Relaxed surfaces of Y3Al5O12 (Ia-3d)

Miller indices refer to the conventional cell with roughly a = 12.0 Å. A slab's termination, or an adsorbate's site, needn't be the most stable one. Unless it was free, the lattice is the bulk crystal's, which may come from another functional.

A (100) slab with Al3Y5O12 beyond the crystal's formula (Al98O240Y62), relaxed in PBEsol:
400
Lattice="11.9922 0 0 0 23.9844 0 0 0 30.2902" pbc="T T F"
O 7.127 11.715 7.64
O 10.857 12.266 7.641
Y 3 0.004 7.799
Y 8.961 6.015 7.842
Y 9.027 17.971 7.827
Al 8.992 11.99 7.867
O 0.837 0.349 7.973
O 6.795 5.675 7.98
O 11.131 6.338 7.969
O 6.859 17.644 7.966
O 11.192 18.311 7.976
O 5.161 23.641 7.972
O 1.189 8.67 8.538
O 7.378 9.06 8.548
O 10.612 14.922 8.544
O 4.808 15.313 8.534
O 10.763 2.673 8.626
O 4.756 3.329 8.631
O 1.242 20.656 8.625
O 7.225 21.314 8.62
O 8.22 1.356 8.847
Al 6.406 10.52 8.794
Al 11.582 13.461 8.793
O 9.774 22.632 8.841
O 2.224 4.682 8.86
O 3.721 7.444 8.88
O 9.437 10.654 8.921
O 8.545 13.331 8.914
O 2.276 16.54 8.876
O 3.773 19.303 8.854
Al 11.966 7.502 9.035
Al 6.021 16.481 9.033
Al 0.022 1.492 9.086
Al 5.996 4.527 9.101
Y 5.856 7.538 9.113
O 4.829 9.706 9.058
Y 11.987 10.505 9.148
Y 6 13.474 9.144
O 1.166 14.278 9.057
Y 0.142 16.445 9.104
Al 0.002 19.458 9.096
Al 5.976 22.496 9.082
Y 6.031 1.51 9.207
Y 0.033 4.508 9.203
Al 2.948 9.082 9.188
Al 3.049 14.901 9.183
Y 5.961 19.478 9.194
Y 11.962 22.479 9.202
O 3.446 1.27 9.436
Al 9.042 2.863 9.365
Al 3.037 3.158 9.37
Al 8.946 9.003 9.45
O 2.232 10.782 9.42
O 3.763 13.201 9.418
Al 9.041 14.979 9.441
O 8.536 19.285 9.437
Al 2.96 20.828 9.362
Al 8.948 21.127 9.354
O 2.551 22.716 9.433
O 9.456 4.703 9.452
O 8.607 7.181 9.547
O 9.376 16.802 9.531
O 10.769 8.672 9.696
O 7.217 15.311 9.7
O 1.217 2.602 9.791
O 7.203 3.424 9.803
O 10.789 20.562 9.799
O 4.78 21.384 9.784
O 11.402 0.377 10.332
O 5.364 5.651 10.324
O 0.567 6.42 10.327
O 6.635 11.571 10.292
O 11.352 12.413 10.292
O 5.426 17.568 10.321
O 0.636 18.332 10.317
O 6.589 23.607 10.331
Y 8.997 0.002 10.403
Y 2.964 6.09 10.39
Al 2.999 11.991 10.439
Y 3.032 17.895 10.389
Al 2.998 0 10.655
Al 9.026 5.925 10.714
Y 8.993 11.991 10.721
Al 8.963 18.061 10.695
O 2.688 8.518 10.963
O 3.308 15.468 10.956
O 2.619 20.331 11.049
O 8.611 21.635 11.045
O 9.38 2.353 11.056
O 3.379 3.652 11.057
O 8.629 9.602 11.114
O 9.359 14.379 11.104
O 5.604 1.78 11.512
O 11.591 4.236 11.51
O 6.318 7.825 11.461
O 0.322 10.24 11.504
O 5.669 13.744 11.504
O 11.672 16.159 11.453
O 6.396 19.751 11.502
O 0.397 22.205 11.511
O 4.178 11.341 11.7
O 1.818 12.643 11.699
O 1.792 0.597 11.782
O 7.774 5.402 11.818
O 10.21 6.607 11.823
O 7.774 17.387 11.807
O 10.219 18.574 11.801
O 4.206 23.387 11.781
Al 11.986 0.025 12.123
Al 0.014 6.036 12.132
Al 5.955 5.992 12.105
Al 1.491 9.06 12.132
Al 5.962 11.93 12.075
Al 0.032 12.05 12.074
Al 4.503 14.927 12.128
Al 0.048 17.988 12.098
Al 5.976 17.955 12.126
Al 6.006 23.964 12.121
Y 1.499 3.046 12.165
Al 4.511 2.991 12.211
Y 7.487 2.969 12.171
Al 10.515 3.011 12.217
Al 7.449 8.955 12.237
Y 10.507 9.017 12.237
Y 1.528 15.015 12.242
Y 7.476 14.965 12.219
Al 10.54 15.026 12.224
Y 4.498 20.939 12.155
Al 1.489 20.99 12.204
Al 7.474 20.978 12.203
Y 10.507 21.019 12.156
Y 4.468 8.968 12.254
O 7.765 0.61 12.454
O 1.755 5.399 12.458
O 4.194 6.632 12.461
O 10.229 11.415 12.524
O 7.753 12.568 12.522
O 1.806 17.354 12.464
O 4.237 18.585 12.462
O 10.23 23.374 12.452
O 5.62 16.164 12.746
O 11.665 1.807 12.787
O 5.653 4.205 12.782
O 0.373 7.827 12.755
O 6.318 10.183 12.803
O 11.671 13.801 12.798
O 0.348 19.772 12.772
O 6.324 22.178 12.782
O 3.351 2.356 13.385
O 9.354 3.647 13.388
O 8.612 8.342 13.42
O 2.608 9.635 13.388
O 3.384 14.358 13.384
O 9.372 15.64 13.4
O 8.639 20.341 13.368
O 2.648 21.62 13.381
Al 8.999 0.002 13.56
Al 2.979 6 13.579
Y 2.996 11.99 13.593
Al 3.016 17.984 13.595
Y 3 0.002 13.669
Y 8.984 6 13.704
Al 8.99 11.99 13.654
Y 9.005 17.984 13.664
O 5.385 0.363 13.922
O 11.387 5.652 13.941
O 6.58 6.384 13.916
O 0.63 11.638 13.902
O 5.358 12.344 13.907
O 11.411 17.597 13.92
O 6.598 18.338 13.944
O 0.619 23.624 13.927
O 7.206 2.637 14.532
O 1.21 3.363 14.537
O 4.765 8.636 14.54
O 10.776 9.36 14.537
O 7.191 14.629 14.519
O 1.223 15.357 14.528
O 4.794 20.611 14.525
O 10.804 21.343 14.514
O 9.615 1.205 14.735
O 3.606 4.792 14.739
O 8.386 22.772 14.72
O 2.373 7.205 14.756
O 8.368 10.778 14.782
O 9.608 13.214 14.767
O 3.618 16.782 14.775
O 2.394 19.19 14.758
Al 5.996 1.491 15.141
Al 2.998 2.998 15.145
Al 8.994 2.998 15.145
Al 0 4.505 15.149
Y 5.984 4.508 15.137
Al 0.009 10.509 15.125
Y 0.028 13.478 15.149
Al 5.971 13.482 15.12
Al 2.998 14.99 15.145
Al 8.994 14.99 15.145
Y 5.968 16.503 15.142
Y 0.027 19.467 15.12
Al 3.023 20.975 15.135
Al 9.01 20.996 15.115
Al 0.015 22.486 15.136
Y 5.982 22.49 15.13
Y 0.013 1.488 15.153
Y 0.014 7.49 15.16
Al 5.981 7.495 15.155
Al 2.973 9.005 15.155
Al 8.979 8.985 15.175
Y 5.969 10.513 15.17
Al 0.025 16.498 15.17
Al 5.987 19.471 15.165
O 3.602 10.79 15.533
O 2.378 13.199 15.516
O 8.38 16.767 15.523
O 9.62 19.202 15.508
O 3.624 22.775 15.535
O 2.39 1.204 15.551
O 8.374 4.791 15.555
O 9.603 7.209 15.57
O 4.786 2.633 15.753
O 10.782 3.36 15.758
O 7.184 8.638 15.777
O 1.202 9.369 15.766
O 4.773 14.623 15.763
O 10.797 15.351 15.771
O 7.213 20.621 15.753
O 1.232 21.344 15.75
O 6.601 0.344 16.349
O 11.39 11.643 16.346
O 0.611 5.633 16.369
O 5.377 6.356 16.363
O 6.577 12.384 16.37
O 0.638 17.636 16.383
O 5.366 18.343 16.388
O 11.408 23.597 16.374
Y 2.996 5.994 16.621
Y 8.983 11.996 16.626
Al 8.999 17.991 16.637
Y 9.004 23.981 16.586
Al 8.99 5.994 16.73
Al 2.98 11.996 16.695
Y 3 17.99 16.697
Al 3.017 23.981 16.711
O 8.635 2.349 16.902
O 2.645 3.64 16.905
O 3.348 8.36 16.909
O 9.349 9.64 16.922
O 8.616 14.34 16.89
O 2.612 15.623 16.906
O 3.388 20.345 16.902
O 9.376 21.639 16.87
O 0.344 1.791 17.509
O 6.323 4.189 17.503
O 11.664 7.803 17.508
O 5.648 10.208 17.519
O 0.376 13.816 17.544
O 6.318 16.179 17.493
O 11.671 19.798 17.487
O 5.623 22.154 17.535
O 4.241 0.597 17.833
O 10.223 5.386 17.837
O 7.758 6.606 17.838
O 1.759 11.396 17.828
O 4.19 12.627 17.826
O 10.235 17.412 17.768
O 7.759 18.565 17.766
O 1.802 23.349 17.829
Y 4.468 14.965 18.048
Y 1.529 21.013 18.036
Al 1.485 3.005 18.08
Y 4.498 2.95 18.125
Al 7.473 2.985 18.074
Y 10.501 3.027 18.119
Y 1.498 9.041 18.135
Al 4.507 8.99 18.086
Y 7.482 8.961 18.134
Al 10.515 9.003 18.087
Al 7.448 14.955 18.066
Y 10.512 15.015 18.071
Y 7.481 20.964 18.054
Al 10.54 21.026 18.053
Al 0.041 0.004 18.186
Al 6.002 5.971 18.167
Al 11.983 6.017 18.169
Al 0.02 12.026 18.165
Al 5.948 11.992 18.193
Al 1.493 15.053 18.162
Al 5.964 17.93 18.217
Al 0.034 18.05 18.215
Al 4.505 20.92 18.158
Al 5.982 23.945 18.158
O 10.214 0.594 18.472
O 4.205 5.4 18.508
O 1.79 6.594 18.51
O 7.769 11.407 18.489
O 10.214 12.593 18.483
O 7.778 23.373 18.467
O 4.178 17.338 18.591
O 1.818 18.639 18.59
O 6.397 1.761 18.78
O 0.392 4.216 18.778
O 5.599 7.776 18.78
O 11.593 10.229 18.788
O 6.316 13.822 18.837
O 0.327 16.237 18.786
O 5.674 19.741 18.786
O 11.67 22.156 18.829
O 2.617 2.344 19.233
O 8.608 3.643 19.234
O 9.378 8.345 19.245
O 3.377 9.649 19.241
O 8.629 15.601 19.186
O 9.36 20.379 19.176
O 2.688 14.512 19.334
O 3.308 21.462 19.328
Al 8.962 0.071 19.576
Al 2.998 5.996 19.635
Al 9.026 11.919 19.596
Y 8.995 17.99 19.569
Y 8.992 5.994 19.887
Y 2.964 12.085 19.901
Al 2.998 17.989 19.851
Y 3.032 23.89 19.9
O 0.632 0.345 19.966
O 6.586 5.619 19.959
O 11.399 6.374 19.959
O 5.36 11.649 19.973
O 0.571 12.413 19.969
O 6.636 17.568 19.998
O 11.354 18.409 19.999
O 5.429 23.561 19.963
O 10.785 2.572 20.488
O 4.779 3.394 20.499
O 1.216 8.597 20.507
O 7.199 9.418 20.491
O 10.771 14.669 20.591
O 7.22 21.309 20.594
O 9.381 22.8 20.744
O 8.532 1.293 20.838
O 8.613 13.179 20.759
Al 8.947 15.001 20.849
Al 9.043 20.978 20.84
Al 2.959 2.838 20.92
Al 8.946 3.134 20.926
O 2.55 4.726 20.854
O 3.445 7.265 20.858
Al 9.04 8.853 20.937
Al 3.036 9.153 20.928
O 9.452 10.695 20.854
O 2.233 16.78 20.872
O 3.764 19.198 20.87
Y 5.963 1.488 21.087
Y 11.958 4.486 21.083
Y 6.026 7.502 21.088
Y 0.035 10.503 21.097
Al 2.947 15.079 21.107
Y 11.988 16.506 21.147
Y 6.001 19.475 21.142
Al 3.048 20.898 21.102
Al 0 1.469 21.19
Al 5.974 4.504 21.205
Al 0.021 7.484 21.208
Al 5.994 10.522 21.194
Y 5.854 13.535 21.187
O 4.83 15.702 21.233
O 1.167 20.275 21.233
Y 0.14 22.442 21.177
Al 11.967 13.5 21.257
Al 6.022 22.478 21.255
O 3.772 1.314 21.43
O 9.769 4.64 21.443
O 8.215 7.348 21.45
O 2.223 10.678 21.436
O 3.72 13.441 21.415
O 9.443 16.65 21.376
O 8.551 19.327 21.369
O 2.275 22.536 21.41
Al 6.407 16.519 21.497
Al 11.583 19.46 21.496
O 1.24 2.667 21.659
O 7.225 3.323 21.664
O 10.763 8.666 21.671
O 4.755 9.324 21.665
O 7.377 15.058 21.746
O 10.61 20.921 21.743
O 1.188 14.668 21.756
O 4.807 21.311 21.752
O 11.193 0.321 22.311
O 5.159 5.647 22.317
O 0.835 6.34 22.318
O 6.796 11.669 22.315
O 11.129 12.336 22.324
O 6.858 23.643 22.322
Al 8.996 17.99 22.423
Y 9.027 23.966 22.448
Y 2.996 5.992 22.491
Y 8.961 12.009 22.463
O 7.131 17.715 22.65
O 10.862 18.265 22.65

A (100) slab with Al3Y5O10 beyond the crystal's formula (Al38O94Y26), relaxed in PBEsol:
158
Lattice="11.9922 0 0 0 11.9922 0 0 0 27.2922" pbc="T T F"
Y 6.018 2.978 7.772
Y 0.028 8.832 7.767
O 3.848 2.669 7.996
O 8.152 3.34 7.986
O 2.206 8.666 8.008
O 9.844 9.316 7.984
O 1.762 0.345 8.622
O 10.156 5.676 8.627
O 4.291 6.355 8.624
O 7.766 11.676 8.63
O 11.261 1.713 8.903
O 6.787 7.678 8.863
O 5.214 10.358 8.858
Al 2.987 1.535 9.093
Al 8.947 4.488 9.105
Al 2.992 7.497 9.092
Al 9.027 10.479 9.069
Y 9.047 1.495 9.206
Y 3.172 4.531 9.234
Al 11.938 5.954 9.182
Y 8.965 7.512 9.201
Y 3.012 10.494 9.207
Al 0.055 0.131 9.347
O 6.453 1.735 9.425
O 5.535 4.263 9.419
Al 5.995 6.158 9.369
O 0.473 10.254 9.409
Al 6.032 11.867 9.361
O 11.51 7.754 9.543
O 4.193 0.44 9.808
O 7.747 5.579 9.818
O 1.849 6.29 9.802
O 10.227 11.601 9.753
O 2.318 2.71 10.287
O 8.405 9.401 10.348
O 9.575 3.374 10.353
O 3.6 8.608 10.354
Y 5.995 9.012 10.424
Al 5.996 2.991 10.645
Y 11.925 2.979 10.555
Al 0.011 9.052 10.659
O 11.64 5.318 10.926
O 6.377 11.363 11.048
O 0.384 0.638 11.055
O 5.614 6.648 11.055
O 8.618 1.216 11.513
O 3.42 4.766 11.527
O 9.382 7.217 11.5
O 2.613 10.766 11.528
O 4.77 2.404 11.75
O 7.192 3.59 11.774
O 1.219 8.412 11.78
O 10.789 9.638 11.79
Al 2.971 2.986 12.125
Al 8.99 3.019 12.133
Y 1.501 5.979 12.125
Al 10.498 5.983 12.123
Al 3.023 8.973 12.142
Al 8.985 9.018 12.119
Al 7.512 0.015 12.211
Y 10.497 0.004 12.172
Al 4.488 6.001 12.227
Y 7.502 6.043 12.172
Al 1.516 11.972 12.219
Y 4.493 11.957 12.166
O 10.775 2.406 12.495
O 1.216 3.602 12.508
O 7.229 8.389 12.493
O 4.778 9.608 12.49
O 2.657 1.206 12.761
O 9.344 4.801 12.757
O 3.335 7.195 12.797
O 8.645 10.795 12.799
O 11.637 6.598 13.331
O 6.351 0.639 13.386
O 5.645 5.367 13.394
O 0.366 11.352 13.398
Y 5.978 3.016 13.646
Y 0.01 8.984 13.646
Al 5.997 8.992 13.622
Al 0.002 2.997 13.67
O 8.355 2.644 13.906
O 3.627 3.349 13.898
O 9.634 8.628 13.894
O 2.396 9.349 13.961
O 10.191 0.35 14.493
O 1.799 5.659 14.495
O 7.788 6.338 14.531
O 4.193 11.643 14.535
O 0.605 1.765 14.799
O 11.379 4.216 14.802
O 5.392 7.778 14.784
O 6.588 10.212 14.797
Y 2.952 1.492 15.12
Al 8.979 1.482 15.081
Al 2.993 4.506 15.066
Y 9.03 4.501 15.126
Al 9.014 7.478 15.073
Y 8.99 10.49 15.121
Al 5.975 0.004 15.16
Al 11.969 0.009 15.174
Al 0.021 5.971 15.15
Al 6.008 6.023 15.167
Y 3.015 7.493 15.167
Al 3.011 10.488 15.17
O 5.404 1.802 15.518
O 6.59 4.225 15.542
O 0.582 7.775 15.513
O 11.349 10.197 15.503
O 7.778 0.376 15.779
O 4.228 5.574 15.765
O 10.22 6.381 15.765
O 1.777 11.604 15.792
O 9.623 2.617 16.244
O 2.347 3.38 16.237
O 8.357 8.61 16.237
O 3.676 9.346 16.366
Al 6.003 2.998 16.647
Al 11.934 8.983 16.633
Y 6.015 9.062 16.738
O 11.586 0.59 16.944
Y 11.974 3 16.868
O 0.386 5.394 16.938
O 5.62 11.412 16.939
O 6.284 6.676 17.006
O 3.415 1.247 17.474
O 8.554 4.801 17.484
O 2.704 7.145 17.491
O 9.386 10.759 17.539
O 1.241 9.476 17.749
O 7.259 2.542 17.867
Al 2.836 2.999 17.923
Al 9.119 2.963 17.931
O 4.731 3.459 17.874
O 10.732 8.521 17.883
Al 8.863 8.939 17.945
Y 1.482 0.029 18.091
Y 4.463 5.822 18.058
Y 10.492 5.982 18.085
Al 3.041 9.049 18.11
Y 7.499 11.939 18.087
Al 4.506 0.047 18.187
Al 1.497 6.002 18.2
Al 7.459 6.007 18.199
Al 10.507 11.959 18.223
O 1.316 2.207 18.43
O 10.628 3.78 18.434
O 7.281 9.725 18.389
O 9.31 1.228 18.662
O 2.639 4.703 18.668
O 8.65 7.232 18.67
O 3.318 10.83 18.666
O 5.654 0.843 19.306
O 6.326 5.146 19.296
O 0.328 6.788 19.284
O 11.67 11.142 19.308
Y 6.016 2.976 19.52
Y 0.162 8.966 19.525

A (100) slab with AlY5O10 beyond the crystal's formula (Al96O238Y62, net moment 0.7 μB), relaxed in PBEsol:
396
Lattice="11.9922 0 0 0 23.9844 0 0 0 30.2902" pbc="T T F"
Y 2.982 0.039 7.791
Y 9.001 6.001 7.806
Y 3.04 11.942 7.802
O 11.619 18.266 7.908
O 0.818 0.36 7.968
O 6.837 5.648 7.974
O 11.164 6.344 7.974
O 5.203 11.601 7.953
O 0.898 12.323 7.996
O 5.138 23.686 7.967
O 4.651 15.2 8.526
O 10.756 2.686 8.62
O 4.76 3.333 8.626
O 1.243 8.662 8.629
O 7.255 9.295 8.624
O 10.882 14.604 8.596
O 7.182 21.397 8.588
O 1.26 20.735 8.659
O 8.234 1.338 8.84
O 2.227 4.651 8.844
O 3.779 7.335 8.848
O 8.259 13.477 8.846
O 3.767 19.402 8.839
O 9.742 22.568 8.832
O 9.768 10.664 8.868
O 2.238 16.626 8.92
Al 0.005 1.495 9.088
Al 6.017 4.51 9.083
Al 11.982 7.482 9.088
Al 6.008 10.478 9.089
Y 6.116 13.449 9.13
Al 0.104 13.46 9.116
Al 0.053 19.487 9.068
Al 5.957 22.555 9.075
Y 6.026 1.52 9.207
Y 0.036 4.5 9.21
Y 5.974 7.486 9.217
Y 11.964 10.484 9.213
Y 11.929 16.543 9.151
Y 11.932 22.488 9.175
Al 9.237 14.899 9.32
Al 2.986 15.042 9.331
Y 6.009 19.618 9.302
Al 8.88 21.001 9.302
O 3.447 1.29 9.442
Al 9.046 2.86 9.364
Al 3.04 3.14 9.368
O 9.452 4.734 9.442
O 8.551 7.255 9.449
Al 2.964 8.845 9.371
Al 8.966 9.133 9.376
O 2.567 10.688 9.447
Al 2.964 20.917 9.373
O 2.565 22.766 9.434
O 3.446 13.189 9.454
O 9.547 16.643 9.513
O 8.282 19.264 9.469
O 10.738 20.526 9.716
O 1.209 2.593 9.797
O 7.223 3.402 9.777
O 10.78 8.585 9.787
O 4.805 9.388 9.803
Al 5.388 16.122 9.819
O 4.786 21.441 9.828
O 1.282 14.567 9.872
O 6.928 15.375 10.018
O 11.373 0.371 10.318
O 5.411 5.61 10.342
O 0.598 6.374 10.34
O 6.636 11.617 10.309
O 11.443 12.361 10.35
O 5.376 17.751 10.32
O 6.571 23.64 10.34
Y 3.003 5.993 10.424
Y 9.025 12.029 10.431
Y 2.935 18.085 10.423
O 0.625 18.418 10.385
Y 8.971 23.939 10.415
Al 8.945 17.979 10.484
Al 2.997 0.029 10.667
Al 9 5.992 10.671
Al 3.017 11.941 10.678
O 3.734 15.666 10.911
O 9.417 14.314 11.034
O 8.59 21.631 11.006
O 9.377 2.353 11.05
O 3.382 3.651 11.054
O 2.622 8.334 11.058
O 8.62 9.636 11.063
O 2.617 20.388 11.058
O 5.601 1.794 11.51
O 11.599 4.221 11.511
O 6.4 7.763 11.519
O 0.402 10.202 11.516
O 11.641 16.208 11.535
O 0.36 22.198 11.484
O 5.596 13.689 11.57
O 6.337 19.818 11.564
O 10.175 18.578 11.712
O 1.771 0.597 11.783
O 7.791 5.391 11.792
O 10.206 6.595 11.793
O 4.223 11.344 11.803
O 1.816 12.562 11.798
O 7.77 17.434 11.76
O 4.195 23.413 11.799
Al 5.997 0.001 12.137
Al 11.959 0.012 12.117
Al 0.012 6.015 12.133
Al 5.992 5.972 12.138
Al 0.012 12.003 12.139
Al 6.028 11.951 12.142
Al 11.982 18.004 12.106
Y 10.472 20.967 12.11
Y 1.491 3.029 12.173
Al 4.515 2.999 12.221
Y 7.496 2.964 12.177
Al 10.509 3.01 12.212
Al 1.488 8.992 12.22
Y 4.513 8.953 12.183
Al 7.489 8.974 12.223
Y 10.501 9.03 12.186
Y 7.523 14.94 12.16
Y 1.493 15.025 12.161
Al 10.526 15.013 12.2
Al 6.009 18.017 12.162
Al 1.457 21.011 12.215
Y 4.483 20.986 12.209
Al 7.474 21.01 12.204
Al 4.571 14.911 12.296
O 1.807 17.334 12.442
O 10.202 23.37 12.441
O 7.758 0.619 12.461
O 1.77 5.384 12.464
O 4.233 6.597 12.463
O 10.24 11.39 12.472
O 7.79 12.578 12.468
O 4.222 18.609 12.47
O 11.652 1.8 12.781
O 5.667 4.196 12.798
O 0.337 7.792 12.795
O 6.346 10.181 12.794
O 11.692 13.809 12.783
O 5.679 16.185 12.786
O 0.328 19.786 12.786
O 6.327 22.214 12.792
O 3.349 2.358 13.383
O 9.351 3.642 13.387
O 8.646 8.348 13.398
O 2.648 9.628 13.391
O 3.32 14.36 13.367
O 9.358 15.625 13.373
O 8.633 20.359 13.363
O 2.614 21.646 13.393
Al 8.99 0 13.568
Al 3.002 5.991 13.577
Al 9.009 11.985 13.605
Al 3.003 17.979 13.576
Y 8.992 17.986 13.598
Y 2.982 0.008 13.682
Y 8.998 5.997 13.687
Y 3.007 11.97 13.688
O 5.374 0.38 13.934
O 11.38 5.626 13.93
O 6.615 6.361 13.937
O 0.621 11.623 13.934
O 11.376 17.631 13.904
O 6.604 18.361 13.938
O 0.597 23.62 13.918
O 5.386 12.343 13.952
O 7.209 2.638 14.535
O 1.21 3.355 14.53
O 4.798 8.629 14.536
O 10.787 9.35 14.54
O 7.211 14.615 14.542
O 4.777 20.638 14.536
O 10.772 21.352 14.512
O 1.212 15.359 14.551
O 9.607 1.207 14.736
O 3.617 4.784 14.741
O 2.392 7.198 14.743
O 2.383 19.2 14.728
O 8.372 22.781 14.736
O 8.39 10.782 14.771
O 9.621 13.201 14.762
O 3.61 16.776 14.751
Al 5.996 1.502 15.148
Y 11.983 1.487 15.138
Al 2.998 2.998 15.145
Al 8.994 2.998 15.145
Al 0.001 4.494 15.143
Y 0 7.475 15.147
Al 3.012 8.985 15.146
Al 0.008 10.488 15.145
Y 11.976 13.485 15.141
Al 2.998 14.99 15.145
Al 8.994 14.99 15.145
Y 6.013 16.495 15.149
Al 11.98 16.504 15.127
Al 5.988 19.492 15.146
Y 11.973 19.484 15.125
Al 2.984 20.995 15.144
Al 8.992 20.986 15.125
Y 5.996 22.506 15.143
Al 11.978 22.488 15.132
Y 6.005 4.509 15.152
Al 6.011 7.493 15.158
Al 8.996 8.994 15.165
Y 6.015 10.497 15.165
Al 6.008 13.476 15.163
O 2.379 1.212 15.549
O 2.386 13.205 15.54
O 8.368 16.78 15.528
O 9.598 19.199 15.52
O 3.604 22.782 15.547
O 8.382 4.789 15.554
O 9.616 7.199 15.554
O 3.613 10.781 15.562
O 4.784 14.622 15.739
O 10.778 15.366 15.748
O 4.786 2.641 15.761
O 10.779 3.358 15.756
O 7.216 8.628 15.778
O 1.219 9.343 15.754
O 7.202 20.63 15.751
O 1.198 21.351 15.754
O 0.61 17.637 16.338
O 6.608 0.37 16.361
O 0.622 5.617 16.357
O 5.399 6.36 16.372
O 11.384 11.619 16.352
O 6.612 12.35 16.386
O 5.375 18.358 16.357
O 11.373 23.619 16.354
Y 8.991 -0.001 16.604
Y 3.014 5.988 16.608
Y 2.989 18.011 16.602
Al 2.995 0.005 16.713
Al 8.998 5.996 16.722
Al 2.993 12.002 16.714
Y 8.996 11.994 16.692
Al 8.979 17.996 16.685
O 8.637 2.354 16.904
O 2.647 3.638 16.907
O 3.382 8.335 16.898
O 9.356 9.622 16.927
O 8.631 14.355 16.917
O 2.676 15.62 16.923
O 3.349 20.353 16.899
O 9.342 21.632 16.892
O 0.329 1.8 17.493
O 6.337 4.196 17.51
O 11.661 7.767 17.498
O 5.668 10.194 17.504
O 0.318 13.795 17.504
O 6.297 16.172 17.507
O 11.642 19.799 17.496
O 5.659 22.189 17.495
O 4.226 0.612 17.826
O 10.23 5.377 17.829
O 7.786 6.61 17.849
O 1.774 11.371 17.82
O 4.189 12.646 17.849
O 10.199 17.403 17.822
O 7.748 18.59 17.818
O 1.763 23.384 17.827
Al 1.425 15.069 17.995
Al 1.481 2.997 18.069
Y 4.505 2.967 18.117
Al 7.48 2.986 18.078
Y 10.493 3.032 18.114
Y 1.513 8.994 18.081
Al 4.539 8.97 18.075
Al 10.514 8.97 18.086
Al 11.979 11.964 18.128
Y 4.504 14.956 18.129
Al 7.462 14.968 18.09
Y 10.466 15.04 18.13
Al 11.96 18.03 18.149
Y 1.483 21.027 18.107
Al 4.508 20.989 18.07
Y 7.487 20.951 18.104
Al 10.499 21.007 18.068
Al 0.004 0.024 18.152
Al -0.001 5.995 18.153
Al 6.03 5.984 18.173
Y 7.517 9.013 18.18
Al 6.007 11.977 18.184
Al 5.984 17.978 18.151
Al 5.984 23.965 18.157
O 10.197 0.605 18.499
O 4.225 5.399 18.507
O 1.801 6.568 18.491
O 10.219 12.547 18.53
O 4.181 17.418 18.492
O 1.773 18.636 18.488
O 7.783 23.385 18.497
O 7.813 11.402 18.578
O 11.651 10.163 18.726
O 0.4 16.291 18.72
O 6.39 1.775 18.779
O 0.395 4.202 18.78
O 5.636 7.783 18.806
O 6.348 13.773 18.755
O 5.595 19.778 18.774
O 11.588 22.217 18.772
O 2.614 2.345 19.236
O 8.611 3.643 19.24
O 3.379 9.593 19.232
O 9.368 20.345 19.228
O 3.374 21.646 19.232
O 9.398 8.349 19.284
O 8.571 15.667 19.256
O 2.262 14.314 19.38
Al 8.988 0.004 19.619
Al 2.999 5.967 19.623
Al 2.979 18.039 19.613
Al 9.043 12.002 19.806
Y 2.993 0.003 19.866
O 0.585 0.386 19.948
Y 9.017 6.042 19.875
O 5.371 11.562 19.906
Y 3.061 11.896 19.867
O 6.545 17.62 19.94
Y 8.963 17.952 19.859
O 5.398 23.606 19.95
O 6.615 5.625 19.973
O 11.418 6.34 19.951
O 0.62 12.229 19.971
O 11.353 18.364 19.982
O 11.06 14.605 20.273
O 4.714 15.413 20.418
O 10.766 2.594 20.513
O 4.787 3.403 20.493
O 1.21 8.54 20.462
Al 0.608 13.859 20.471
O 1.191 20.593 20.487
O 7.208 21.395 20.503
O 7.25 9.455 20.574
O 8.536 1.263 20.848
O 2.549 4.706 20.848
O 9.707 10.717 20.821
O 8.441 13.337 20.777
O 2.55 16.791 20.836
O 3.429 19.293 20.844
O 9.438 22.726 20.841
Al 2.956 2.856 20.922
Al 8.942 3.136 20.926
O 3.431 7.214 20.856
Al 3.032 9.064 20.918
Al 9.022 20.847 20.914
Al 3.033 21.135 20.919
Al 9.108 8.98 20.989
Y 11.979 10.363 20.988
Al 3.01 14.939 20.959
Al 8.751 15.081 20.971
Y 5.96 1.496 21.081
Y 11.962 4.476 21.084
Y 6.056 7.493 21.115
Y 6.059 13.437 21.139
Y 6.024 19.496 21.077
Y 0.022 22.495 21.073
Al 11.971 1.486 21.207
Al 5.991 4.501 21.202
Al 0.039 7.426 21.215
Al 5.943 10.493 21.223
Al 5.892 16.52 21.175
Y 11.872 16.532 21.161
Al 11.98 19.503 21.202
Al 6.006 22.498 21.202
O 3.769 1.346 21.446
O 3.758 13.354 21.37
O 9.729 16.503 21.444
O 8.221 19.316 21.422
O 2.217 22.645 21.442
O 9.754 4.659 21.45
O 8.246 7.413 21.459
O 2.229 10.579 21.451
O 4.736 9.246 21.631
O 1.236 2.663 21.664
O 7.232 3.311 21.67
O 10.806 8.583 21.702
O 7.106 15.377 21.694
O 10.734 20.686 21.666
O 4.753 21.319 21.661
O 1.345 14.781 21.764
O 11.152 0.348 22.317
O 5.178 5.636 22.322
O 0.858 6.294 22.323
O 5.098 17.657 22.294
O 0.793 18.379 22.337
O 6.824 23.637 22.316
O 6.369 11.715 22.382
Y 3.014 5.958 22.499
Y 2.956 18.038 22.489
Y 8.988 23.979 22.484
